Relaxed surfaces of NbSiP (P4/nmm)

Miller indices refer to the conventional cell with roughly a = 3.4 Å, c = 7.6 Å. A slab's termination, or an adsorbate's site, needn't be the most stable one. Unless it was free, the lattice is the bulk crystal's, which may come from another functional.

A (001) slab (2 Nb, 2 P and 2 Si atoms), relaxed in RPBE:
6
Lattice="3.4478 0 0 0 3.4478 0 0 0 20.9176" pbc="T T F"
P 2.586 2.586 7.48
Nb 0.862 0.862 8.422
Si 2.586 0.862 10.459
Si 0.862 2.586 10.459
Nb 2.586 2.586 12.495
P 0.862 0.862 13.437

A (001) slab with H added as an adsorbate (1 H, 8 Nb, 8 P and 8 Si atoms), relaxed in RPBE with the first 16 atoms held:
25
Lattice="6.8956 0 0 0 6.8956 0 0 0 20.9176" pbc="T T F"
P 2.586 2.586 6.23
P 6.034 2.586 6.23
P 2.586 6.034 6.23
P 6.034 6.034 6.23
Nb 0.862 0.862 7.172
Nb 4.31 0.862 7.172
Nb 0.862 4.31 7.172
Nb 4.31 4.31 7.172
Si 2.586 0.862 9.209
Si 6.034 0.862 9.209
Si 0.862 2.586 9.209
Si 4.31 2.586 9.209
Si 2.586 4.31 9.209
Si 6.034 4.31 9.209
Si 0.862 6.034 9.209
Si 4.31 6.034 9.209
Nb 2.608 2.608 11.254
Nb 6.011 2.606 11.254
Nb 2.606 6.012 11.254
Nb 6.014 6.013 11.254
P 0.864 0.865 12.175
P 4.308 0.862 12.23
P 0.862 4.308 12.23
P 4.309 4.31 12.199
H 0.867 0.87 13.604
